Relaxed structures from a DFT study of a Ge dangling bond (backed by three Ge) near the interface of GeO2 on Ge(001)

They can include metastable forms and reference structures, such as a clean host or a free molecule. Learned potentials proposed many of the starting structures, and made any amorphous part.

A reaction's end (Ge124H7O63, charge +1), relaxed in r2SCAN:
194
Lattice="11.3532 0 0 0 11.3532 0 0.4811 -0.3806 28.5721" pbc="T T T"
O 4.993 4.832 0.087
H 4.353 9.28 0.071
O 5.786 0.56 0.577
O 3.098 2.885 0.789
O 8.575 8.21 0.778
H 11.121 5.419 0.981
Ge 7.207 1.357 1.312
Ge 9.738 9.469 1.304
Ge 1.97 1.655 1.449
Ge 2.079 7.489 1.388
Ge 4.281 4.024 1.499
Ge 10.175 4.354 1.55
Ge 3.911 9.216 1.516
Ge 7.445 7.106 1.659
Ge 0.176 8.425 2.672
Ge 3.068 11.206 2.728
Ge 8.603 11.191 2.652
Ge 0.185 2.746 2.77
Ge 5.915 2.785 2.823
Ge 2.973 5.622 2.775
Ge 5.755 8.36 2.881
Ge 8.739 5.606 3.035
Ge 10.068 1.264 4.096
Ge 4.5 1.271 4.18
Ge 1.553 4.2 4.207
Ge 1.53 9.896 4.159
Ge 7.201 9.867 4.189
Ge 7.256 4.169 4.316
Ge 4.407 6.921 4.298
Ge 10.219 7.051 4.278
Ge 3.026 2.734 5.55
Ge 8.705 2.691 5.606
Ge 2.963 8.432 5.593
Ge 8.685 8.464 5.586
Ge 0.114 11.264 5.602
Ge 5.821 5.547 5.724
Ge 0.205 5.589 5.697
Ge 5.862 11.261 5.673
Ge 1.573 1.339 6.979
Ge 10.103 4.14 7.037
Ge 7.278 7.031 7.022
Ge 4.405 9.828 7.029
Ge 7.292 1.314 7.073
Ge 4.401 4.109 7.08
Ge 1.611 7.011 7.085
Ge 10.075 9.851 7.058
Ge 2.981 -0.086 8.406
Ge 0.183 2.737 8.448
Ge 8.674 5.585 8.419
Ge 8.684 -0.095 8.506
Ge 5.852 2.717 8.475
Ge 3.014 5.571 8.494
Ge 0.15 8.416 8.46
Ge 5.845 8.422 8.451
Ge 7.268 4.183 9.849
Ge 1.594 9.841 9.841
Ge 4.396 1.303 9.857
Ge 10.131 1.326 9.893
Ge 1.58 4.145 9.9
Ge 4.455 6.993 9.891
Ge 10.077 6.983 9.869
Ge 7.243 9.835 9.904
Ge 0.203 -0.121 11.282
Ge 5.777 -0.111 11.29
Ge 3.021 2.724 11.309
Ge 8.706 2.794 11.253
Ge 5.854 5.555 11.304
Ge 11.496 5.57 11.287
Ge 3.023 8.443 11.266
Ge 8.665 8.397 11.304
Ge 7.201 1.402 12.579
Ge 1.592 7.012 12.639
Ge 1.631 1.262 12.723
Ge 4.426 4.158 12.744
Ge 10.104 4.165 12.749
Ge 7.24 6.975 12.733
Ge 10.133 9.815 12.684
Ge 4.387 9.839 12.776
Ge 8.628 -0.029 13.883
Ge 11.572 2.689 14.084
Ge 2.968 5.608 14.088
Ge 11.586 8.387 14.125
Ge 5.853 2.728 14.155
Ge 8.682 5.606 14.167
Ge 5.786 8.371 14.152
Ge 2.998 -0.11 14.279
Ge 7.322 9.865 15.309
Ge 10.066 1.249 15.367
Ge 1.63 4.122 15.491
Ge 7.264 4.171 15.576
Ge 4.279 7.019 15.622
Ge 10.187 6.964 15.567
Ge 4.525 1.267 15.665
Ge 1.561 9.777 15.721
Ge 9.169 8.943 16.568
Ge 10.892 10.763 16.71
Ge 8.956 2.883 16.784
Ge 6.041 -0.223 16.901
Ge 3.334 3.043 16.921
Ge 11.36 5.264 16.896
Ge 5.64 5.458 16.895
O 10.112 4.088 17.334
Ge 2.958 8.405 17.274
O 4.491 4.254 17.54
H 6.925 0.62 17.818
H 0.596 5.634 18.238
O 6.38 6.425 18.201
O 8.404 8.821 18.179
O 10.816 0.16 18.335
O 8.477 2.152 18.336
O 2.499 2.499 18.393
Ge 4.714 9.72 18.381
O 2.1 7.439 18.576
O 3.962 11.09 19.23
O 10.682 7.494 19.359
O 6.746 3.895 19.571
Ge 9.196 8.401 19.673
O 5.498 8.74 19.651
O 1.114 9.745 19.716
Ge 8.256 3.015 19.825
Ge 6.358 7.221 19.76
Ge 0.968 8.005 19.794
Ge 11.071 10.792 19.892
Ge 2.612 2.977 20.064
O 9.639 4.008 20.201
O 3.855 4.174 20.316
O 1.139 3.789 20.514
O 7.96 7.473 20.466
O 9.713 9.855 20.513
Ge 5.519 4.406 20.732
Ge 3.972 0.238 20.887
O 11.465 0.75 20.944
O 5.665 6.132 20.969
O 2.856 1.562 21.057
O 8.057 1.904 21.161
O 5.601 0.687 21.341
Ge 10.961 3.888 21.327
O 1.277 7.548 21.461
O 3.491 10.245 21.882
Ge 6.585 1.902 22.106
O 5.886 3.511 22.197
O 10.878 5.396 22.171
Ge 11.188 1.069 22.629
O 10.706 2.744 22.626
O 5.691 8.433 22.558
Ge 0.438 6.731 22.764
O 9.995 -0.025 23.222
Ge 4.424 9.518 23.152
O 3.405 2.726 23.599
O 10.462 7.582 23.592
O 1.22 0.905 23.7
O 7.012 1.502 23.737
O 7.711 6.432 23.672
Ge 6.115 7.185 23.736
O 4.671 6.146 23.925
O 1.694 6.266 23.907
H 3.93 3.431 23.998
O 3.223 8.643 24.079
O 5.023 10.824 24.153
Ge 3.197 6.956 24.507
Ge 6.566 0.088 24.645
Ge 2.088 2.136 24.565
Ge 9.231 6.778 24.56
O 7.918 10.321 24.655
Ge 9.524 -0.317 24.886
O 1.049 3.526 24.894
O 10.039 5.297 25.125
O 6.024 8.222 25.161
O 10.542 9.757 25.493
H 9.529 0.917 25.763
Ge 11.166 4.237 25.853
O 8.744 7.655 26.004
O 2.713 1.472 26.051
O 6.417 0.677 26.288
O 3.136 6.737 26.258
Ge 7.092 8.015 26.513
O 1.738 10.059 26.564
O 10.408 3.008 26.815
O 11.801 7.654 26.905
Ge 11.504 9.392 26.873
Ge 2.64 0.09 27.109
O 0.997 5.071 27.111
H 1.628 4.362 27.321
O 6.408 6.597 27.259
Ge 1.873 6.796 27.473
O 6.909 9.448 27.498
O 4.204 10.756 27.465
O 8.123 4.351 27.641
Ge 5.943 10.933 27.55
Ge 9.338 3.225 28.236
Ge 6.945 5.41 28.434
O 10.757 9.88 28.374
O 1.768 0.624 28.527
O 8.596 1.645 28.502

A reaction's end (Ge124H7O63, charge +1), relaxed in r2SCAN:
194
Lattice="11.3532 0 0 0 11.3532 0 0.4811 -0.3806 28.5721" pbc="T T T"
O 4.995 4.853 0.121
H 4.375 9.261 0.053
O 5.827 0.576 0.582
O 3.175 2.814 0.844
O 8.551 8.25 0.797
Ge 7.242 1.393 1.292
Ge 10.53 4.742 1.26
Ge 2.014 7.409 1.261
Ge 9.754 9.473 1.296
Ge 1.931 1.679 1.444
Ge 4.287 4.029 1.508
Ge 3.859 9.149 1.469
Ge 7.468 7.082 1.652
Ge 0.083 2.86 2.641
Ge 0.189 8.367 2.66
Ge 3.045 11.173 2.694
Ge 8.616 11.207 2.662
Ge 5.932 2.785 2.842
Ge 2.925 5.634 2.763
Ge 8.835 5.505 2.9
Ge 5.742 8.346 2.854
Ge 10.105 1.296 4.044
Ge 4.487 1.251 4.129
Ge 1.52 4.165 4.148
Ge 1.519 9.87 4.128
Ge 7.19 9.86 4.145
Ge 10.174 7.01 4.222
Ge 7.295 4.2 4.268
Ge 4.399 6.905 4.266
Ge 3.013 2.724 5.53
Ge 8.718 2.692 5.584
Ge 2.956 8.419 5.585
Ge 8.674 8.447 5.572
Ge 0.111 11.257 5.576
Ge 5.822 5.538 5.702
Ge 0.203 5.588 5.67
Ge 5.854 11.25 5.659
Ge 1.569 1.323 6.953
Ge 7.291 1.314 7.035
Ge 4.397 4.101 7.05
Ge 10.11 4.138 7.009
Ge 7.267 7.021 7.001
Ge 4.402 9.818 7.006
Ge 10.068 9.846 7.024
Ge 1.603 6.999 7.063
Ge 2.977 -0.094 8.406
Ge 0.182 2.726 8.444
Ge 8.674 5.58 8.416
Ge 8.677 -0.104 8.497
Ge 5.847 2.71 8.467
Ge 3.01 5.558 8.489
Ge 5.84 8.413 8.452
Ge 11.494 8.411 8.455
Ge 4.393 1.296 9.845
Ge 7.263 4.175 9.835
Ge 1.587 9.833 9.829
Ge 10.123 1.317 9.878
Ge 1.577 4.135 9.891
Ge 4.444 6.987 9.88
Ge 10.073 6.979 9.859
Ge 7.238 9.83 9.892
Ge 0.195 -0.128 11.29
Ge 5.773 -0.116 11.299
Ge 3.014 2.713 11.32
Ge 8.699 2.787 11.26
Ge 5.85 5.551 11.307
Ge 11.494 5.565 11.295
Ge 3.014 8.436 11.277
Ge 8.661 8.391 11.313
Ge 7.202 1.389 12.581
Ge 1.586 7.005 12.646
Ge 1.625 1.249 12.728
Ge 4.425 4.15 12.739
Ge 10.101 4.159 12.748
Ge 7.233 6.973 12.734
Ge 10.134 9.801 12.688
Ge 4.379 9.834 12.777
Ge 8.625 -0.043 13.903
Ge 11.567 2.685 14.104
Ge 2.968 5.6 14.104
Ge 11.586 8.38 14.149
Ge 5.853 2.72 14.164
Ge 8.679 5.602 14.18
Ge 5.777 8.366 14.169
Ge 2.989 -0.12 14.299
Ge 7.309 9.859 15.328
Ge 10.061 1.243 15.378
Ge 1.624 4.12 15.503
Ge 7.256 4.171 15.575
Ge 4.265 7.024 15.632
Ge 10.177 6.964 15.582
Ge 4.523 1.262 15.666
Ge 1.554 9.773 15.746
Ge 9.158 8.944 16.597
Ge 10.881 10.769 16.748
Ge 8.939 2.875 16.799
Ge 3.33 3.035 16.939
Ge 11.354 5.263 16.921
Ge 5.638 5.464 16.908
Ge 6.027 11.126 16.922
O 10.107 4.078 17.311
Ge 2.95 8.4 17.313
O 4.487 4.256 17.53
H 6.92 0.626 17.82
O 6.37 6.456 18.187
O 8.399 8.82 18.202
O 8.448 2.154 18.339
H 0.583 5.614 18.268
O 10.785 0.161 18.364
O 2.515 2.464 18.397
Ge 4.707 9.723 18.417
O 2.089 7.424 18.589
O 10.681 7.493 19.337
O 3.955 11.091 19.251
O 6.748 3.919 19.568
Ge 9.199 8.387 19.696
O 5.517 8.748 19.664
O 1.101 9.741 19.664
Ge 8.248 3.024 19.839
Ge 6.355 7.216 19.774
Ge 0.958 8.004 19.817
Ge 11.07 10.79 19.925
Ge 2.606 2.957 20.076
O 9.646 4.002 20.166
O 3.858 4.149 20.286
O 1.125 3.774 20.457
O 7.962 7.445 20.468
O 9.717 9.837 20.536
Ge 5.511 4.4 20.736
Ge 3.969 0.23 20.919
O 5.625 6.131 20.948
O 11.486 0.735 20.969
O 2.843 1.548 21.071
O 8.047 1.908 21.163
O 5.6 0.712 21.316
Ge 10.964 3.903 21.311
O 1.254 7.604 21.488
O 3.506 10.216 21.883
Ge 6.58 1.907 22.121
O 10.89 5.45 22.066
O 5.893 3.521 22.199
O 10.694 2.759 22.591
O 5.695 8.414 22.579
Ge 11.22 1.098 22.66
Ge 0.428 6.74 22.789
O 10.021 0.009 23.249
Ge 4.424 9.494 23.176
O 3.414 2.79 23.6
O 10.45 7.579 23.607
O 1.272 0.951 23.689
O 6.996 1.509 23.747
O 7.713 6.431 23.71
Ge 6.126 7.188 23.785
O 1.707 6.254 23.882
O 4.683 6.153 23.971
H 4.02 3.382 24.062
O 3.225 8.629 24.104
O 5.028 10.83 24.132
Ge 3.189 6.938 24.548
Ge 2.106 2.201 24.587
Ge 9.251 6.734 24.605
Ge 6.567 0.082 24.651
O 7.932 10.34 24.652
Ge 9.528 -0.274 24.911
O 1.003 3.523 24.862
O 10.072 5.257 25.067
O 6.041 8.255 25.186
O 10.519 9.793 25.537
H 5.395 4.12 25.58
H 5.554 3.408 25.733
H 9.507 0.97 25.774
Ge 11.232 4.28 25.948
O 2.807 1.483 26.02
O 8.754 7.636 26.038
O 6.407 0.677 26.291
O 3.08 6.718 26.283
Ge 7.109 8.021 26.535
O 1.74 10.127 26.524
O 10.352 3.003 26.76
O 11.776 7.707 26.927
Ge 11.532 9.432 26.883
Ge 2.666 0.128 27.093
O 0.868 5.074 27.177
O 6.397 6.611 27.276
Ge 1.716 6.605 27.404
O 6.926 9.458 27.52
O 4.21 10.771 27.513
Ge 5.952 10.937 27.562
O 8.112 4.327 27.657
Ge 9.43 3.283 28.262
Ge 6.962 5.405 28.419
O 10.8 9.916 28.408
O 1.781 0.643 28.512
O 8.666 1.684 28.542

A reaction's end (Ge124H7O63, charge +1), relaxed in r2SCAN:
194
Lattice="11.3532 0 0 0 11.3532 0 0.4811 -0.3806 28.5721" pbc="T T T"
O 4.99 4.879 0.139
H 4.354 9.271 0.06
O 5.777 0.534 0.568
O 3.179 2.86 0.817
O 8.612 8.254 0.769
H 11.076 5.431 0.92
Ge 7.176 1.32 1.346
Ge 2.048 7.448 1.316
Ge 9.798 9.484 1.331
Ge 1.966 1.679 1.371
Ge 4.287 4.048 1.54
Ge 3.871 9.188 1.492
Ge 10.191 4.41 1.633
Ge 7.461 7.17 1.653
Ge 0.201 8.397 2.683
Ge 3.029 11.199 2.672
Ge 8.612 11.181 2.669
Ge 0.2 2.745 2.765
Ge 5.912 2.787 2.843
Ge 2.953 5.642 2.777
Ge 5.739 8.385 2.872
Ge 8.714 5.657 3.07
Ge 10.068 1.273 4.099
Ge 4.465 1.264 4.157
Ge 1.555 4.207 4.214
Ge 1.529 9.895 4.153
Ge 7.19 9.87 4.2
Ge 7.255 4.173 4.33
Ge 4.407 6.926 4.292
Ge 10.22 7.071 4.307
Ge 3.018 2.73 5.553
Ge 8.711 2.701 5.616
Ge 2.967 8.439 5.592
Ge 8.675 8.475 5.606
Ge 0.114 11.263 5.6
Ge 0.197 5.585 5.707
Ge 5.812 5.551 5.728
Ge 5.84 11.27 5.666
Ge 1.568 1.336 6.985
Ge 7.273 7.028 7.032
Ge 4.403 9.829 7.036
Ge 7.279 1.319 7.067
Ge 4.394 4.108 7.083
Ge 10.102 4.141 7.055
Ge 1.61 7.014 7.084
Ge 10.071 9.861 7.068
Ge 2.977 -0.088 8.414
Ge 8.669 5.584 8.433
Ge 8.673 -0.089 8.509
Ge 0.181 2.733 8.459
Ge 5.847 2.719 8.481
Ge 3.008 5.571 8.497
Ge 0.147 8.416 8.464
Ge 5.841 8.422 8.459
Ge 4.393 1.301 9.864
Ge 10.124 1.325 9.901
Ge 1.578 4.143 9.909
Ge 7.263 4.18 9.86
Ge 4.451 6.989 9.898
Ge 10.077 6.983 9.878
Ge 1.59 9.837 9.851
Ge 7.24 9.835 9.91
Ge 0.194 -0.126 11.291
Ge 5.775 -0.113 11.299
Ge 3.017 2.72 11.319
Ge 8.703 2.791 11.265
Ge 5.848 5.552 11.315
Ge 11.495 5.567 11.297
Ge 3.02 8.436 11.275
Ge 8.662 8.396 11.311
Ge 7.202 1.396 12.592
Ge 1.625 1.255 12.733
Ge 1.592 7.003 12.653
Ge 7.239 6.972 12.742
Ge 10.128 9.809 12.697
Ge 4.423 4.151 12.755
Ge 10.104 4.161 12.76
Ge 4.386 9.831 12.784
Ge 8.623 -0.037 13.902
Ge 11.569 2.683 14.098
Ge 2.967 5.598 14.105
Ge 11.582 8.379 14.135
Ge 5.853 2.723 14.164
Ge 8.681 5.602 14.177
Ge 5.787 8.366 14.165
Ge 2.993 -0.124 14.284
Ge 7.319 9.857 15.334
Ge 10.063 1.242 15.384
Ge 1.627 4.111 15.511
Ge 7.262 4.17 15.586
Ge 4.282 7.012 15.635
Ge 10.186 6.958 15.581
Ge 4.524 1.252 15.663
Ge 1.558 9.762 15.731
Ge 9.175 8.941 16.588
Ge 10.9 10.76 16.727
Ge 8.944 2.874 16.795
Ge 3.342 3.021 16.923
Ge 11.351 5.252 16.91
Ge 5.644 5.456 16.915
Ge 6.023 11.115 16.922
O 10.1 4.078 17.344
Ge 2.945 8.373 17.286
O 4.508 4.226 17.533
H 6.897 0.608 17.846
O 6.367 6.403 18.247
O 8.421 8.814 18.204
H 0.58 5.606 18.258
O 10.851 0.151 18.356
O 8.458 2.158 18.355
O 2.555 2.447 18.413
Ge 4.684 9.705 18.397
O 2.105 7.363 18.569
O 3.922 11.076 19.247
O 10.674 7.442 19.397
O 6.726 3.89 19.612
Ge 9.214 8.396 19.698
O 5.476 8.729 19.667
O 1.143 9.662 19.653
Ge 8.252 3.032 19.839
Ge 6.359 7.224 19.795
Ge 0.977 7.93 19.795
Ge 11.144 10.751 19.893
Ge 2.646 3.004 20.059
O 9.633 4.023 20.216
O 3.816 4.288 20.266
O 1.126 3.744 20.463
O 7.959 7.499 20.496
O 9.769 9.845 20.526
Ge 5.479 4.416 20.74
Ge 3.997 0.223 20.899
O 11.679 0.66 20.942
O 5.707 6.127 21.026
O 3.06 1.68 21.132
O 8.053 1.938 21.19
O 5.661 0.567 21.342
Ge 10.973 3.856 21.321
O 1.293 7.496 21.47
O 3.458 10.261 21.906
Ge 6.561 1.861 22.085
O 5.699 3.399 22.167
O 10.914 5.337 22.212
O 5.678 8.45 22.537
Ge 11.392 1.04 22.616
O 10.728 2.651 22.558
Ge 0.451 6.698 22.785
O 10.287 -0.131 23.246
Ge 4.393 9.499 23.161
H 4.015 3.274 23.475
O 1.503 1.011 23.575
O 7.717 6.437 23.636
O 10.472 7.558 23.602
O 6.937 1.53 23.742
Ge 6.121 7.194 23.702
O 3.128 3.513 23.782
O 4.7 6.144 23.905
O 1.665 6.225 23.972
O 3.208 8.583 24.064
O 5.011 10.805 24.159
Ge 3.213 6.893 24.529
O 7.959 10.361 24.497
Ge 6.567 0.069 24.617
Ge 2.168 2.298 24.554
Ge 9.224 6.75 24.552
Ge 9.556 -0.303 24.826
O 0.731 3.164 25.077
O 9.989 5.234 25.1
O 6.057 8.245 25.122
H 9.488 1.007 25.591
O 10.366 9.783 25.692
O 3.029 1.527 25.866
Ge 11.294 4.45 25.902
O 8.731 7.593 26.011
O 6.47 0.621 26.277
O 3.167 6.714 26.274
O 1.637 10.367 26.348
Ge 7.086 7.998 26.494
H 10.854 2.332 26.874
O 10.326 3.143 26.904
O 0.565 7.795 26.863
Ge 11.571 9.502 26.895
Ge 2.714 0.224 26.985
O 0.924 5.156 27.136
O 6.368 6.596 27.235
Ge 1.826 6.69 27.423
O 4.189 10.759 27.446
O 6.912 9.425 27.488
Ge 5.939 10.904 27.539
O 8.093 4.373 27.692
O 1.8 0.832 28.358
Ge 9.231 3.282 28.431
Ge 6.915 5.471 28.456
O 10.96 9.937 28.481
O 8.582 1.657 28.552

A reaction's end (Ge124H7O63, charge +1), relaxed in r2SCAN:
194
Lattice="11.3532 0 0 0 11.3532 0 0.4811 -0.3806 28.5721" pbc="T T T"
O 8.161 2.05 0.005
H 4.33 9.325 0.072
O 4.929 4.902 0.162
O 5.782 0.562 0.546
O 8.57 8.252 0.798
O 3.204 2.772 0.875
Ge 7.192 1.363 1.295
Ge 10.494 4.738 1.28
Ge 1.997 7.406 1.258
Ge 9.766 9.477 1.323
Ge 1.959 1.632 1.459
Ge 4.268 4.027 1.541
Ge 3.841 9.154 1.492
Ge 7.464 7.099 1.649
Ge 0.074 2.835 2.624
Ge 0.183 8.355 2.685
Ge 8.588 11.196 2.673
Ge 2.895 5.63 2.779
Ge 3.04 11.156 2.752
Ge 5.916 2.772 2.857
Ge 8.809 5.513 2.918
Ge 5.732 8.347 2.861
Ge 10.09 1.289 4.045
Ge 4.48 1.247 4.163
Ge 1.496 4.146 4.153
Ge 10.16 7.003 4.243
Ge 1.505 9.852 4.162
Ge 7.177 9.851 4.166
Ge 7.282 4.19 4.28
Ge 4.388 6.898 4.27
Ge 2.997 2.721 5.549
Ge 8.711 2.686 5.594
Ge 2.952 8.406 5.607
Ge 8.663 8.441 5.593
Ge 11.445 11.251 5.591
Ge 5.808 5.53 5.712
Ge 0.188 5.573 5.683
Ge 5.849 11.243 5.686
Ge 1.555 1.314 6.968
Ge 10.098 4.128 7.027
Ge 7.255 7.011 7.016
Ge 4.393 9.809 7.026
Ge 10.056 9.841 7.044
Ge 7.288 1.31 7.053
Ge 4.386 4.096 7.065
Ge 1.594 6.984 7.076
Ge 2.966 -0.101 8.422
Ge 8.664 5.572 8.432
Ge 8.67 -0.108 8.517
Ge 0.173 2.718 8.461
Ge 5.84 2.705 8.481
Ge 3.001 5.55 8.506
Ge 5.832 8.405 8.47
Ge 11.488 8.403 8.467
Ge 1.579 9.824 9.847
Ge 4.387 1.29 9.858
Ge 10.117 1.312 9.898
Ge 1.569 4.127 9.906
Ge 7.255 4.169 9.852
Ge 4.437 6.979 9.897
Ge 10.067 6.972 9.872
Ge 7.231 9.823 9.907
Ge 5.768 -0.12 11.313
Ge 11.541 -0.135 11.307
Ge 3.007 2.706 11.334
Ge 8.694 2.784 11.278
Ge 5.845 5.546 11.326
Ge 11.489 5.559 11.31
Ge 3.009 8.428 11.294
Ge 8.657 8.386 11.325
Ge 7.199 1.385 12.598
Ge 1.621 1.243 12.743
Ge 1.582 6.998 12.664
Ge 7.233 6.969 12.748
Ge 10.126 9.793 12.704
Ge 4.417 4.143 12.753
Ge 10.099 4.156 12.766
Ge 4.378 9.827 12.789
Ge 8.62 -0.049 13.921
Ge 11.566 2.682 14.121
Ge 2.965 5.592 14.123
Ge 5.847 2.717 14.176
Ge 8.682 5.604 14.198
Ge 5.781 8.363 14.182
Ge 11.579 8.374 14.164
Ge 2.986 -0.13 14.308
Ge 10.058 1.237 15.392
Ge 7.306 9.857 15.352
Ge 1.621 4.116 15.527
Ge 7.25 4.175 15.582
Ge 4.27 7.021 15.642
Ge 10.175 6.966 15.609
Ge 4.52 1.252 15.671
Ge 1.55 9.766 15.754
Ge 9.165 8.957 16.621
Ge 8.922 2.867 16.797
Ge 10.895 10.779 16.771
Ge 3.338 3.022 16.944
Ge 11.344 5.253 16.943
Ge 5.645 5.471 16.928
Ge 6.01 11.116 16.943
O 10.085 4.074 17.307
Ge 2.937 8.375 17.311
O 4.511 4.232 17.518
H 6.894 0.616 17.85
O 6.357 6.456 18.227
O 8.407 8.85 18.228
O 8.432 2.159 18.345
H 0.558 5.561 18.306
O 10.841 0.175 18.39
O 2.565 2.441 18.424
Ge 4.672 9.717 18.429
O 2.082 7.345 18.549
O 10.66 7.457 19.34
O 3.91 11.088 19.26
O 6.761 3.943 19.597
O 1.135 9.657 19.57
Ge 9.217 8.409 19.714
O 5.487 8.751 19.68
Ge 8.263 3.045 19.839
Ge 6.36 7.239 19.805
Ge 0.958 7.931 19.784
Ge 11.169 10.759 19.924
Ge 2.662 3.008 20.077
O 9.675 4 20.164
O 3.849 4.278 20.228
O 1.146 3.762 20.449
O 7.963 7.499 20.496
O 9.794 9.844 20.546
Ge 5.5 4.428 20.738
Ge 4.001 0.235 20.921
O 0.405 0.626 20.982
O 5.681 6.146 21.007
O 3.062 1.688 21.146
O 8.063 1.934 21.169
O 5.673 0.596 21.304
Ge 10.99 3.869 21.313
O 1.254 7.551 21.459
O 3.465 10.261 21.907
Ge 6.576 1.872 22.078
O 10.904 5.391 22.116
O 5.757 3.429 22.154
O 10.722 2.645 22.514
O 5.676 8.47 22.564
Ge 11.438 1.059 22.651
Ge 0.436 6.715 22.787
Ge 4.394 9.521 23.186
O 10.321 -0.11 23.258
O 1.533 1.053 23.623
O 7.712 6.479 23.64
O 10.465 7.574 23.599
O 6.922 1.564 23.74
Ge 6.129 7.236 23.75
H 4.201 3.13 23.802
O 3.284 3.415 23.887
O 1.71 6.243 23.887
O 4.714 6.183 23.952
O 3.22 8.619 24.109
O 5.019 10.859 24.132
O 7.979 10.397 24.444
Ge 3.205 6.914 24.535
Ge 6.587 0.085 24.606
Ge 9.232 6.736 24.564
Ge 2.158 2.337 24.651
Ge 9.559 -0.237 24.834
O 0.804 3.393 24.894
O 9.988 5.222 25.003
O 6.084 8.296 25.162
H 9.489 1.076 25.586
O 10.325 9.823 25.708
O 2.924 1.555 26.026
Ge 11.13 4.297 25.951
O 8.745 7.572 26.035
O 6.521 0.623 26.27
O 3.089 6.709 26.276
O 1.63 10.332 26.34
Ge 7.113 7.995 26.528
O 10.251 3.042 26.791
O 0.482 7.818 26.89
Ge 11.532 9.53 26.898
Ge 2.735 0.136 27.02
O 0.766 5.181 27.109
O 6.354 6.61 27.265
O 4.257 10.672 27.313
Ge 1.703 6.65 27.37
O 6.967 9.424 27.529
Ge 5.984 10.894 27.519
O 8.024 4.304 27.703
H 1.212 2.595 27.946
H 1.59 3.23 28.009
Ge 9.362 3.291 28.305
Ge 6.907 5.428 28.437
O 1.933 0.467 28.54
O 10.909 9.945 28.492
